Relaxed structures: P-4m2 AlGaAs2(100) [zincblende (110)] on I4/m Ga2Te5(121)

6 cells of AlGaAs2(100) on 2 of Ga2Te5(121), with [001] along [11-3]; the film is strained by +3.6% and −1.5% in the plane and −1.0% along its normal. The learned potential PET-MAD placed the film on the substrate, for up to three pairs of terminations. DFT then relaxed up to 6 Å on each side of the interface, with the rest of the substrate held and the rest of the film rigid, and the same atoms of each slab alone.

The interface (36 Al, 72 As, 64 Ga and 70 Te atoms), relaxed in r2SCAN+rVV10:
242
Lattice="-5.329 10.4716 0 -7.9221 -10.4716 0 0 0 57.6" pbc="T T F"
Te -10.436 -4.457 6.644
Te -3.811 -4.457 6.644
Te -10.438 0.033 7.073
Te -3.813 0.033 7.073
Te -6.548 -7.051 7.208
Te -5.251 3.421 7.208
Ga -8.055 -5.007 7.353
Te -7.57 1.814 7.396
Te -0.945 1.814 7.396
Ga -6.758 5.465 7.353
Te -6.985 -2.65 7.733
Te -5.689 7.822 7.733
Ga -9.644 -2.304 7.888
Ga -3.019 -2.304 7.888
Ga -11.157 0.232 9.543
Ga -4.531 0.232 9.543
Te -7.208 0.561 9.864
Te -0.582 0.561 9.864
Te -8.649 -5.486 10.302
Te -7.353 4.985 10.302
Te -6.143 -3.668 10.461
Te -10.28 -2.064 10.504
Te -3.654 -2.064 10.504
Te -4.846 6.803 10.461
Te -10.415 2.398 10.889
Te -3.79 2.398 10.889
Ga -7.682 -7.737 11.21
Ga -6.386 2.735 11.21
Ga -9.459 -5.269 12.798
Ga -8.162 5.203 12.798
Te -5.444 -4.958 13.1
Te -4.148 5.513 13.1
Te -12.196 -0.514 13.464
Te -5.571 -0.514 13.464
Te -9.698 1.201 13.593
Te -3.073 1.201 13.593
Te -8.497 -7.556 13.721
Te -7.2 2.916 13.721
Te -8.624 -3.112 14.085
Te -7.327 7.36 14.085
Ga -11.235 -2.801 14.387
Ga -4.609 -2.801 14.387
Ga -13.011 -0.333 15.976
Ga -6.386 -0.333 15.976
Te -8.997 -0.023 16.277
Te -2.371 -0.023 16.277
Te -9.123 4.421 16.641
Te -2.498 4.421 16.641
Te -7.922 -4.335 16.77
Te -6.626 6.136 16.77
Te -5.424 -2.62 16.899
Te -4.128 7.852 16.899
Te -6.847 -8.648 17.262
Te -5.551 1.824 17.262
Ga -8.162 2.135 17.564
Ga -1.536 2.135 17.564
Ga -4.609 -5.869 19.153
Ga -3.313 4.602 19.153
Te -7.221 -5.559 19.455
Te -5.924 4.913 19.455
Te -7.347 -1.115 19.818
Te -6.051 9.357 19.818
Te -11.475 0.6 19.947
Te -4.849 0.6 19.947
Te -8.977 2.316 20.076
Te -2.351 2.316 20.076
Te -10.4 -3.712 20.44
Te -3.774 -3.712 20.44
Ga -6.386 -3.401 20.741
Ga -5.089 7.07 20.741
Ga -1.499 -0.825 22.33
Ga -8.116 -0.885 22.354
Te -10.741 -0.587 22.651
Te -4.115 -0.567 22.711
Te -5.631 -6.689 23.032
Te -8.506 5.651 22.964
Te -9.619 -4.95 23.173
Te -7.154 -3.201 23.249
Te -4.295 3.818 23.191
Te -5.996 7.283 23.232
Te -8.524 -9.127 23.427
Te -7.265 1.305 23.522
Ga -9.807 1.572 23.91
Ga -3.095 1.585 23.867
Ga -6.465 -6.649 25.529
Te -9.129 -1.826 25.711
Ga -4.974 4.181 25.727
Te -9.013 -6.102 25.787
Te -7.509 4.443 26.243
Te -7.21 -0.019 26.525
Te -10.992 1.533 26.492
Te -4.224 1.802 26.519
Te -3.963 6.42 26.467
Te -3.405 -1.79 26.646
Te -5.484 -4.497 26.843
Te -0.829 -0.459 26.835
Ga -6.516 7.205 27.132
Ga -8.251 -3.948 27.159
As -8.162 -7.323 28.865
Al -7.56 4.516 28.928
As -10.853 -1.829 28.981
Al -4.641 -0.975 29.022
Al -11.154 2.594 29.014
As -4.69 -5.668 29.077
As -7.086 -0.751 29.091
Al -1.168 0.925 29.082
As -3.62 1.263 29.07
Al -8.602 -2.713 29.244
Al -3.89 6.45 29.179
As -6.325 6.529 29.409
As -6.868 3.046 30.82
Ga -7.879 0.81 30.881
As -10.294 1.334 30.947
Ga -4.434 2.745 30.917
As -3.192 4.838 30.917
Ga -8.71 -6.225 30.975
Ga -5.321 -4.311 31.058
As -7.721 -3.985 31.123
As -4.113 -2.188 31.057
Ga -11.43 -0.852 31.057
As -0.604 -0.378 31.078
Ga -7.049 7.944 31.201
As -3.745 1.375 32.908
Al -10.98 2.619 32.949
Al -7.471 4.341 32.915
Al -3.909 6.107 32.949
As -8.079 -7.419 33.012
As -4.559 -5.659 32.968
Al -8.358 -2.597 33.018
As -10.77 -2.157 33.018
Al -4.841 -0.829 32.982
As -7.257 -0.404 32.952
Al -1.314 0.915 33.006
As -6.338 6.519 33.039
Ga -8.772 -6.094 34.956
Ga -5.243 -4.349 34.956
As -7.67 -3.905 34.956
As -4.141 -2.159 34.956
Ga -11.436 -0.858 34.956
As -0.612 -0.414 34.956
Ga -7.907 0.887 34.956
As -10.335 1.331 34.956
Ga -4.379 2.632 34.956
As -6.806 3.076 34.956
As -3.277 4.822 34.956
Ga -7.043 7.868 34.956
As -8.095 -7.395 36.934
As -4.566 -5.65 36.934
Al -8.336 -2.602 36.935
As -10.76 -2.159 36.934
Al -4.807 -0.857 36.935
As -7.231 -0.414 36.934
Al -1.278 0.889 36.935
As -3.702 1.331 36.934
Al -11.001 2.634 36.935
Al -7.472 4.379 36.935
Al -3.943 6.124 36.935
As -6.367 6.567 36.934
Ga -8.772 -6.094 38.913
Ga -5.243 -4.349 38.913
As -7.67 -3.905 38.913
As -4.141 -2.159 38.913
Ga -11.436 -0.858 38.913
As -0.612 -0.414 38.913
Ga -7.907 0.887 38.913
As -10.335 1.331 38.913
Ga -4.379 2.632 38.913
As -6.806 3.076 38.913
As -3.277 4.822 38.913
Ga -7.043 7.868 38.913
As -8.095 -7.395 40.892
As -4.566 -5.65 40.892
Al -8.336 -2.602 40.892
As -10.76 -2.159 40.892
Al -4.807 -0.857 40.892
As -7.231 -0.414 40.892
Al -1.278 0.889 40.892
As -3.702 1.331 40.892
Al -11.001 2.634 40.892
Al -7.472 4.379 40.892
Al -3.943 6.124 40.892
As -6.367 6.567 40.892
Ga -8.772 -6.094 42.871
Ga -5.243 -4.349 42.871
As -7.67 -3.905 42.87
As -4.141 -2.159 42.87
Ga -11.436 -0.858 42.871
As -0.612 -0.414 42.87
Ga -7.907 0.887 42.871
As -10.335 1.331 42.87
Ga -4.379 2.632 42.871
As -6.806 3.076 42.87
As -3.277 4.822 42.87
Ga -7.043 7.868 42.871
As -8.095 -7.395 44.849
As -4.566 -5.65 44.849
Al -8.336 -2.602 44.85
As -10.76 -2.159 44.849
Al -4.807 -0.857 44.85
As -7.231 -0.414 44.849
Al -1.278 0.889 44.85
As -3.702 1.331 44.849
Al -11.001 2.634 44.85
Al -7.472 4.379 44.85
Al -3.943 6.124 44.85
As -6.367 6.567 44.849
Ga -8.775 -6.079 46.809
Ga -5.246 -4.334 46.809
As -7.678 -3.876 46.846
As -4.15 -2.131 46.846
Ga -11.44 -0.843 46.809
As -0.621 -0.386 46.846
Ga -7.911 0.902 46.809
As -10.343 1.36 46.846
Ga -4.382 2.647 46.809
As -6.814 3.105 46.846
As -3.285 4.85 46.846
Ga -7.046 7.883 46.809
As -8.088 -7.41 48.79
As -4.559 -5.665 48.79
As -10.752 -2.174 48.79
As -7.223 -0.429 48.79
As -3.694 1.317 48.79
As -6.359 6.552 48.79
Al -8.329 -2.613 48.896
Al -4.801 -0.868 48.896
Al -1.272 0.878 48.896
Al -10.994 2.623 48.896
Al -7.465 4.368 48.896
Al -3.936 6.113 48.896
Ga -8.956 -5.72 50.295
Ga -5.427 -3.974 50.295
Ga -1.898 -2.229 50.295
Ga -11.621 -0.484 50.295
Ga -8.092 1.261 50.295
Ga -4.563 3.007 50.295
As -7.725 -3.774 50.985
As -4.196 -2.029 50.985
As -0.667 -0.284 50.985
As -10.39 1.462 50.985
As -6.861 3.207 50.985
As -3.332 4.952 50.985

The strained slab of P-4m2 AlGaAs2(100) [zincblende (110)] alone (36 Al, 72 As and 36 Ga atoms), relaxed in r2SCAN+rVV10:
144
Lattice="-5.329 10.4716 0 -7.9221 -10.4716 0 0 0 35.84" pbc="T T F"
As -8.173 -7.249 6.829
As -4.644 -5.504 6.829
As -10.837 -2.013 6.829
As -7.308 -0.268 6.829
As -3.779 1.478 6.829
As -6.444 6.713 6.829
Al -5.869 -7.46 7.503
Al -8.534 -2.224 7.502
Al -5.005 -0.478 7.502
Al -1.476 1.267 7.502
Al -7.669 4.757 7.503
Al -4.14 6.503 7.503
Ga -8.768 -6.104 8.935
Ga -5.239 -4.359 8.936
Ga -11.433 -0.868 8.935
Ga -7.904 0.877 8.936
Ga -4.375 2.622 8.935
Ga -7.04 7.858 8.936
As -7.665 -3.911 9.013
As -4.137 -2.166 9.013
As -0.607 -0.42 9.013
As -10.33 1.325 9.014
As -6.801 3.07 9.013
As -3.272 4.815 9.013
As -8.116 -7.372 10.978
As -4.587 -5.627 10.978
Al -8.35 -2.593 11.005
As -10.78 -2.136 10.978
Al -4.821 -0.847 11.006
As -7.251 -0.391 10.978
Al -1.293 0.898 11.006
As -3.723 1.354 10.978
Al -11.015 2.644 11.006
Al -7.486 4.389 11.006
Al -3.957 6.134 11.006
As -6.387 6.59 10.978
Ga -8.776 -6.087 12.973
Ga -5.247 -4.342 12.973
As -7.675 -3.898 12.972
As -4.146 -2.153 12.972
Ga -11.441 -0.851 12.973
As -0.617 -0.407 12.972
Ga -7.912 0.894 12.973
As -10.339 1.338 12.972
Ga -4.383 2.639 12.973
As -6.81 3.083 12.972
As -3.281 4.828 12.972
Ga -7.048 7.875 12.973
As -8.1 -7.388 14.951
As -4.571 -5.643 14.951
Al -8.341 -2.595 14.952
As -10.764 -2.152 14.951
Al -4.812 -0.85 14.952
As -7.235 -0.407 14.951
Al -1.283 0.895 14.952
As -3.706 1.338 14.951
Al -11.005 2.641 14.952
Al -7.476 4.386 14.952
Al -3.947 6.131 14.952
As -6.371 6.574 14.951
Ga -8.776 -6.087 16.93
Ga -5.247 -4.342 16.93
As -7.675 -3.898 16.93
As -4.146 -2.153 16.93
Ga -11.441 -0.851 16.93
As -0.617 -0.407 16.93
Ga -7.912 0.894 16.93
As -10.339 1.338 16.93
Ga -4.383 2.639 16.93
As -6.81 3.083 16.93
As -3.281 4.828 16.93
Ga -7.048 7.875 16.93
As -8.1 -7.388 18.908
As -4.571 -5.643 18.908
Al -8.341 -2.595 18.909
As -10.764 -2.152 18.908
Al -4.812 -0.85 18.909
As -7.235 -0.407 18.908
Al -1.283 0.895 18.909
As -3.706 1.338 18.908
Al -11.005 2.641 18.909
Al -7.476 4.386 18.909
Al -3.947 6.131 18.909
As -6.371 6.574 18.908
Ga -8.776 -6.087 20.887
Ga -5.247 -4.342 20.887
As -7.675 -3.898 20.887
As -4.146 -2.153 20.887
Ga -11.441 -0.851 20.887
As -0.617 -0.407 20.887
Ga -7.912 0.894 20.887
As -10.339 1.338 20.887
Ga -4.383 2.639 20.887
As -6.81 3.083 20.887
As -3.281 4.828 20.887
Ga -7.048 7.875 20.887
As -8.1 -7.388 22.866
As -4.571 -5.643 22.866
Al -8.341 -2.595 22.866
As -10.764 -2.152 22.866
Al -4.812 -0.85 22.866
As -7.235 -0.407 22.866
Al -1.283 0.895 22.866
As -3.706 1.338 22.866
Al -11.005 2.641 22.866
Al -7.476 4.386 22.866
Al -3.947 6.131 22.866
As -6.371 6.574 22.866
Ga -8.78 -6.072 24.825
Ga -5.251 -4.327 24.825
Ga -11.444 -0.837 24.825
Ga -7.915 0.909 24.825
Ga -4.386 2.654 24.825
Ga -7.051 7.89 24.825
As -7.683 -3.869 24.863
As -4.154 -2.124 24.863
As -0.625 -0.379 24.863
As -10.348 1.366 24.863
As -6.819 3.112 24.863
As -3.29 4.857 24.863
As -8.092 -7.403 26.806
As -4.563 -5.658 26.806
As -10.757 -2.167 26.806
As -7.228 -0.422 26.806
As -3.699 1.323 26.806
As -6.363 6.559 26.806
Al -8.334 -2.606 26.912
Al -4.805 -0.861 26.912
Al -1.276 0.884 26.912
Al -10.998 2.629 26.912
Al -7.47 4.375 26.912
Al -3.941 6.12 26.912
Ga -8.961 -5.713 28.312
Ga -5.432 -3.968 28.312
Ga -1.903 -2.223 28.312
Ga -11.625 -0.477 28.312
Ga -8.096 1.268 28.312
Ga -4.567 3.013 28.312
As -7.73 -3.768 29.002
As -4.201 -2.022 29.002
As -0.672 -0.277 29.002
As -10.394 1.468 29.002
As -6.865 3.214 29.002
As -3.336 4.959 29.002

The interface (36 Al, 72 As, 64 Ga and 70 Te atoms), relaxed in r2SCAN+rVV10:
242
Lattice="-5.329 10.4716 0 -7.9221 -10.4716 0 0 0 57.6" pbc="T T F"
Te -10.436 -4.457 6.641
Te -3.811 -4.457 6.641
Te -10.438 0.033 7.07
Te -3.813 0.033 7.07
Te -6.548 -7.051 7.206
Te -5.251 3.421 7.206
Ga -8.055 -5.007 7.35
Te -7.57 1.814 7.394
Te -0.945 1.814 7.394
Ga -6.758 5.465 7.35
Te -6.985 -2.65 7.73
Te -5.689 7.822 7.73
Ga -9.644 -2.304 7.886
Ga -3.019 -2.304 7.886
Ga -11.157 0.232 9.541
Ga -4.531 0.232 9.541
Te -7.208 0.561 9.861
Te -0.582 0.561 9.861
Te -8.649 -5.486 10.299
Te -7.353 4.985 10.299
Te -6.143 -3.668 10.458
Te -10.28 -2.064 10.501
Te -3.654 -2.064 10.501
Te -4.846 6.803 10.458
Te -10.415 2.398 10.886
Te -3.79 2.398 10.886
Ga -7.682 -7.737 11.207
Ga -6.386 2.735 11.207
Ga -9.459 -5.269 12.795
Ga -8.162 5.203 12.795
Te -5.444 -4.958 13.097
Te -4.148 5.513 13.097
Te -12.196 -0.514 13.461
Te -5.571 -0.514 13.461
Te -9.698 1.201 13.59
Te -3.073 1.201 13.59
Te -8.497 -7.556 13.719
Te -7.2 2.916 13.719
Te -8.624 -3.112 14.082
Te -7.327 7.36 14.082
Ga -11.235 -2.801 14.384
Ga -4.609 -2.801 14.384
Ga -13.011 -0.333 15.973
Ga -6.386 -0.333 15.973
Te -8.997 -0.023 16.275
Te -2.371 -0.023 16.275
Te -9.123 4.421 16.638
Te -2.498 4.421 16.638
Te -7.922 -4.335 16.767
Te -6.626 6.136 16.767
Te -5.424 -2.62 16.896
Te -4.128 7.852 16.896
Te -6.847 -8.648 17.259
Te -5.551 1.824 17.259
Ga -8.162 2.135 17.561
Ga -1.536 2.135 17.561
Ga -4.609 -5.869 19.15
Ga -3.313 4.602 19.15
Te -7.221 -5.559 19.452
Te -5.924 4.913 19.452
Te -7.347 -1.115 19.816
Te -6.051 9.357 19.816
Te -11.475 0.6 19.944
Te -4.849 0.6 19.944
Te -8.977 2.316 20.073
Te -2.351 2.316 20.073
Te -10.4 -3.712 20.437
Te -3.774 -3.712 20.437
Ga -6.386 -3.401 20.739
Ga -5.089 7.07 20.739
Ga -8.12 -0.876 22.347
Ga -1.502 -0.827 22.328
Te -10.743 -0.576 22.644
Te -4.118 -0.569 22.713
Te -5.641 -6.681 23.036
Te -8.511 5.644 22.965
Te -9.624 -4.938 23.176
Te -7.159 -3.19 23.243
Te -4.296 3.821 23.19
Te -5.996 7.282 23.231
Te -8.526 -9.134 23.436
Te -7.275 1.324 23.506
Ga -9.821 1.581 23.933
Ga -3.098 1.587 23.855
Ga -6.476 -6.643 25.535
Te -9.142 -1.797 25.688
Ga -4.98 4.193 25.724
Te -9.02 -6.062 25.802
Te -7.514 4.458 26.247
Te -7.213 0.013 26.474
Te -10.995 1.55 26.497
Te -4.226 1.815 26.517
Te -3.973 6.419 26.486
Te -3.4 -1.756 26.658
Te -5.478 -4.489 26.836
Te -0.839 -0.442 26.854
Ga -8.228 -3.876 27.118
Ga -6.551 7.172 27.069
As -8.174 -7.321 28.852
As -10.828 -1.835 28.977
As -7.096 -0.743 29.039
Ga -7.567 4.523 28.96
As -4.7 -5.66 29.07
Ga -4.651 -0.962 29.062
Ga -1.173 0.929 29.102
As -3.619 1.269 29.054
Ga -11.168 2.608 29.061
Ga -8.575 -2.746 29.22
Ga -3.922 6.473 29.223
As -6.363 6.571 29.369
As -6.864 3.043 30.832
Al -7.873 0.804 30.851
Al -4.434 2.734 30.908
As -3.208 4.834 30.922
Al -8.721 -6.207 30.966
As -10.289 1.324 30.962
Al -5.324 -4.303 31.052
As -7.721 -3.976 31.128
As -4.118 -2.185 31.086
Al -11.424 -0.853 31.055
As -0.596 -0.38 31.086
Al -7.055 7.947 31.193
As -7.263 -0.395 32.939
As -3.739 1.377 32.904
Ga -7.47 4.344 32.919
Ga -3.906 6.103 32.95
As -8.08 -7.409 33
As -4.556 -5.657 32.96
Ga -8.357 -2.592 33.02
As -10.765 -2.165 33.016
Ga -4.85 -0.816 32.995
Ga -1.304 0.921 33.006
Ga -10.98 2.624 32.953
As -6.333 6.518 33.031
Al -8.773 -6.094 34.953
Al -5.244 -4.348 34.953
As -7.667 -3.906 34.953
As -4.138 -2.16 34.953
Al -11.437 -0.858 34.953
As -0.61 -0.415 34.953
Al -7.908 0.887 34.953
As -10.332 1.33 34.953
Al -4.379 2.633 34.953
As -6.803 3.076 34.953
As -3.274 4.821 34.953
Al -7.044 7.868 34.953
As -8.107 -7.396 36.931
As -4.578 -5.651 36.931
Ga -8.344 -2.605 36.932
As -10.771 -2.161 36.931
Ga -4.815 -0.859 36.932
As -7.242 -0.415 36.931
Ga -1.286 0.886 36.932
As -3.713 1.33 36.931
Ga -11.008 2.631 36.932
Ga -7.48 4.376 36.932
Ga -3.951 6.122 36.932
As -6.378 6.566 36.931
Al -8.773 -6.094 38.911
Al -5.244 -4.348 38.911
As -7.667 -3.906 38.91
As -4.138 -2.16 38.91
Al -11.437 -0.858 38.911
As -0.61 -0.415 38.91
Al -7.908 0.887 38.911
As -10.332 1.33 38.91
Al -4.379 2.633 38.911
As -6.803 3.076 38.91
As -3.274 4.821 38.91
Al -7.044 7.868 38.911
As -8.107 -7.396 40.889
As -4.578 -5.651 40.889
Ga -8.344 -2.605 40.889
As -10.771 -2.161 40.889
Ga -4.815 -0.859 40.889
As -7.242 -0.415 40.889
Ga -1.286 0.886 40.889
As -3.713 1.33 40.889
Ga -11.008 2.631 40.889
Ga -7.48 4.376 40.889
Ga -3.951 6.122 40.889
As -6.378 6.566 40.889
Al -8.773 -6.094 42.868
Al -5.244 -4.348 42.868
As -7.667 -3.906 42.867
As -4.138 -2.16 42.867
Al -11.437 -0.858 42.868
As -0.61 -0.415 42.867
Al -7.908 0.887 42.868
As -10.332 1.33 42.867
Al -4.379 2.633 42.868
As -6.803 3.076 42.867
As -3.274 4.821 42.867
Al -7.044 7.868 42.868
As -8.107 -7.396 44.846
As -4.578 -5.651 44.846
Ga -8.344 -2.605 44.846
As -10.771 -2.161 44.846
Ga -4.815 -0.859 44.846
As -7.242 -0.415 44.846
Ga -1.286 0.886 44.846
As -3.713 1.33 44.846
Ga -11.008 2.631 44.846
Ga -7.48 4.376 44.846
Ga -3.951 6.122 44.846
As -6.378 6.566 44.846
Al -8.782 -6.09 46.815
Al -5.253 -4.344 46.815
As -7.681 -3.894 46.832
As -4.152 -2.149 46.832
Al -11.447 -0.854 46.815
As -0.624 -0.403 46.832
Al -7.918 0.891 46.815
As -10.346 1.342 46.832
Al -4.389 2.637 46.815
As -6.817 3.087 46.832
As -3.288 4.832 46.832
Al -7.053 7.872 46.815
As -8.096 -7.411 48.796
As -4.567 -5.666 48.796
As -10.761 -2.175 48.796
As -7.232 -0.43 48.796
As -3.703 1.315 48.796
As -6.368 6.551 48.796
Ga -8.333 -2.625 48.878
Ga -4.804 -0.88 48.878
Ga -1.275 0.865 48.878
Ga -10.997 2.611 48.878
Ga -7.468 4.356 48.878
Ga -3.94 6.101 48.878
Al -8.954 -5.732 50.327
Al -5.425 -3.986 50.327
Al -1.896 -2.241 50.327
Al -11.618 -0.496 50.327
Al -8.089 1.249 50.327
Al -4.561 2.995 50.327
As -7.731 -3.769 50.984
As -4.203 -2.024 50.984
As -0.674 -0.279 50.984
As -10.396 1.467 50.984
As -6.867 3.212 50.984
As -3.338 4.957 50.984

The strained slab of P-4m2 AlGaAs2(100) [zincblende (110)] alone (36 Al, 72 As and 36 Ga atoms), relaxed in r2SCAN+rVV10:
144
Lattice="-5.329 10.4716 0 -7.9221 -10.4716 0 0 0 35.84" pbc="T T F"
As -8.171 -7.264 6.834
As -4.642 -5.519 6.834
As -10.835 -2.029 6.834
As -7.307 -0.284 6.834
As -3.777 1.462 6.834
As -6.442 6.697 6.834
Ga -5.873 -7.464 7.535
Ga -8.537 -2.229 7.534
Ga -5.009 -0.482 7.536
Ga -1.48 1.262 7.535
Ga -7.673 4.753 7.535
Ga -4.144 6.498 7.535
Al -8.77 -6.1 8.926
Al -5.242 -4.355 8.926
Al -11.435 -0.864 8.926
Al -7.906 0.881 8.926
Al -4.377 2.626 8.926
Al -7.041 7.862 8.926
As -7.666 -3.917 9.038
As -4.136 -2.172 9.039
As -0.608 -0.427 9.038
As -10.33 1.318 9.039
As -6.801 3.064 9.038
As -3.272 4.809 9.038
As -8.117 -7.364 10.976
As -4.588 -5.619 10.977
Ga -8.35 -2.584 11.018
As -10.782 -2.128 10.977
Ga -4.821 -0.838 11.018
As -7.253 -0.383 10.977
Ga -1.292 0.907 11.018
As -3.724 1.362 10.977
Ga -11.014 2.652 11.018
Ga -7.485 4.398 11.018
Ga -3.956 6.143 11.018
As -6.388 6.598 10.977
Al -8.777 -6.093 12.975
Al -5.248 -4.348 12.975
As -7.672 -3.905 12.974
As -4.143 -2.16 12.974
Al -11.441 -0.857 12.975
As -0.614 -0.415 12.974
Al -7.913 0.888 12.975
As -10.336 1.331 12.974
Al -4.384 2.633 12.975
As -6.808 3.076 12.974
As -3.279 4.821 12.974
Al -7.048 7.869 12.975
As -8.111 -7.396 14.953
As -4.582 -5.651 14.953
Ga -8.348 -2.604 14.953
As -10.776 -2.16 14.953
Ga -4.82 -0.859 14.953
As -7.247 -0.415 14.953
Ga -1.291 0.886 14.953
As -3.718 1.33 14.953
Ga -11.013 2.632 14.953
Ga -7.484 4.377 14.953
Ga -3.955 6.122 14.953
As -6.382 6.566 14.953
Al -8.777 -6.093 16.932
Al -5.248 -4.348 16.932
As -7.672 -3.905 16.932
As -4.143 -2.16 16.932
Al -11.441 -0.857 16.932
As -0.614 -0.415 16.932
Al -7.913 0.888 16.932
As -10.336 1.331 16.932
Al -4.384 2.633 16.932
As -6.808 3.076 16.932
As -3.279 4.821 16.932
Al -7.048 7.869 16.932
As -8.111 -7.396 18.91
As -4.582 -5.651 18.91
Ga -8.348 -2.604 18.911
As -10.776 -2.16 18.91
Ga -4.82 -0.859 18.911
As -7.247 -0.415 18.91
Ga -1.291 0.886 18.911
As -3.718 1.33 18.91
Ga -11.013 2.632 18.911
Ga -7.484 4.377 18.911
Ga -3.955 6.122 18.911
As -6.382 6.566 18.91
Al -8.777 -6.093 20.89
Al -5.248 -4.348 20.89
As -7.672 -3.905 20.889
As -4.143 -2.16 20.889
Al -11.441 -0.857 20.89
As -0.614 -0.415 20.889
Al -7.913 0.888 20.89
As -10.336 1.331 20.889
Al -4.384 2.633 20.89
As -6.808 3.076 20.889
As -3.279 4.821 20.889
Al -7.048 7.869 20.89
As -8.111 -7.396 22.868
As -4.582 -5.651 22.868
Ga -8.348 -2.604 22.868
As -10.776 -2.16 22.868
Ga -4.82 -0.859 22.868
As -7.247 -0.415 22.868
Ga -1.291 0.886 22.868
As -3.718 1.33 22.868
Ga -11.013 2.632 22.868
Ga -7.484 4.377 22.868
Ga -3.955 6.122 22.868
As -6.382 6.566 22.868
Al -8.787 -6.089 24.836
Al -5.258 -4.344 24.836
Al -11.451 -0.854 24.836
Al -7.922 0.892 24.836
Al -4.394 2.637 24.836
Al -7.058 7.873 24.836
As -7.686 -3.893 24.854
As -4.157 -2.148 24.854
As -0.628 -0.403 24.854
As -10.35 1.342 24.854
As -6.821 3.088 24.854
As -3.292 4.833 24.854
As -8.101 -7.41 26.818
As -4.572 -5.665 26.818
As -10.765 -2.175 26.818
As -7.237 -0.429 26.818
As -3.708 1.316 26.818
As -6.372 6.552 26.818
Ga -8.337 -2.625 26.899
Ga -4.808 -0.88 26.899
Ga -1.28 0.866 26.899
Ga -11.002 2.611 26.899
Ga -7.473 4.356 26.899
Ga -3.944 6.101 26.899
Al -8.958 -5.731 28.348
Al -5.429 -3.986 28.348
Al -1.901 -2.241 28.348
Al -11.623 -0.495 28.348
Al -8.094 1.25 28.348
Al -4.565 2.995 28.348
As -7.736 -3.769 29.006
As -4.207 -2.023 29.006
As -0.678 -0.278 29.006
As -10.4 1.467 29.006
As -6.872 3.212 29.006
As -3.343 4.958 29.006
